Relaxed point defects in NiSi2 (Fm-3m)

Each is one defect in a periodic cell, named by the atoms that it adds and removes. Nearby atoms may have rearranged, and its site needn't be the most stable one. Unless it was free, the lattice is the bulk crystal's, which may come from another functional.

One Ni vacancy (Ni15Si32), relaxed in r2SCAN:
47
Lattice="-5.3845 5.3845 -5.3845 5.3845 5.3845 -5.3845 5.3845 -5.3845 -5.3845" pbc="T T T"
Si 4.032 4.032 -12.117
Ni 2.68 2.68 -10.769
Si 1.28 1.28 -9.489
Si 4.037 1.352 -9.417
Si 6.732 1.352 -9.417
Si 1.352 4.037 -9.417
Si 4.032 4.032 -9.421
Si 1.352 6.732 -9.417
Ni 2.68 0 -8.089
Ni 8.089 0 -8.089
Ni 0 2.68 -8.089
Ni 5.384 2.705 -8.064
Ni 2.705 5.384 -8.064
Ni 0 8.089 -8.089
Si 1.352 -1.352 -6.732
Si 4.032 -1.348 -6.737
Si 6.737 -1.348 -6.737
Si 4.032 1.348 -6.737
Si 6.737 1.348 -6.737
Si -1.352 1.352 -6.732
Si 1.352 1.352 -6.732
Si -1.348 4.032 -6.737
Si 1.348 4.032 -6.737
Si 4.105 4.105 -6.664
Si -1.348 6.737 -6.737
Si 1.348 6.737 -6.737
Ni 2.705 -2.705 -5.384
Ni 0 0 -5.384
Ni 5.384 0 -5.384
Ni -2.705 2.705 -5.384
Ni 2.705 2.705 -5.384
Ni 0 5.384 -5.384
Si 4.105 -4.105 -4.105
Si -4.105 4.105 -4.105
Si 4.105 4.105 -4.105
Si 1.352 -1.352 -4.037
Si 4.032 -1.348 -4.032
Si 4.032 1.348 -4.032
Si -1.352 1.352 -4.037
Si 1.352 1.352 -4.037
Si -1.348 4.032 -4.032
Si 1.348 4.032 -4.032
Ni 2.68 0 -2.68
Ni 0 2.68 -2.68
Si 1.28 -1.28 -1.28
Si -1.28 1.28 -1.28
Si 1.28 1.28 -1.28

One Si vacancy (Ni16Si31), relaxed in r2SCAN:
47
Lattice="-5.3845 5.3845 -5.3845 5.3845 5.3845 -5.3845 5.3845 -5.3845 -5.3845" pbc="T T T"
Si 4.043 4.043 -14.808
Si 4.033 1.347 -12.11
Si 1.347 4.033 -12.11
Si 4.063 4.063 -12.14
Si 1.346 1.346 -12.023
Ni 5.391 0.009 -10.76
Ni 2.75 2.75 -10.826
Ni 8.07 2.683 -10.76
Ni 0.009 5.391 -10.76
Ni 2.683 8.07 -10.76
Si 1.346 -1.255 -9.423
Si 4.033 -1.341 -9.422
Si -1.255 1.346 -9.423
Si 3.947 1.346 -9.423
Si 6.731 1.346 -9.423
Si 1.346 3.947 -9.423
Si -1.341 4.033 -9.422
Si 4.033 4.033 -9.424
Si 1.346 6.731 -9.423
Ni 8.07 0.009 -8.086
Ni 5.391 2.683 -8.086
Ni 2.683 5.391 -8.086
Ni 0.009 8.07 -8.086
Ni 2.75 -0.057 -8.019
Ni -0.057 2.75 -8.019
Si 1.346 1.346 -6.822
Si 4.014 4.014 -6.755
Si 4.043 -4.039 -6.726
Si 4.063 -1.371 -6.706
Si 1.347 -1.341 -6.736
Si -1.341 1.347 -6.736
Si 4.033 1.345 -6.736
Si 6.731 1.346 -6.731
Si -4.039 4.043 -6.726
Si 1.345 4.033 -6.736
Si -1.371 4.063 -6.706
Si 1.346 6.731 -6.731
Ni 0.009 0.009 -5.378
Ni 2.683 2.683 -5.378
Ni 5.327 5.327 -5.442
Si 1.346 -1.346 -4.038
Si -1.346 1.346 -4.038
Si 1.346 1.346 -4.038
Si 4.038 1.346 -4.038
Si 1.346 4.038 -4.038
Ni 2.683 0.009 -2.699
Ni 0.009 2.683 -2.699
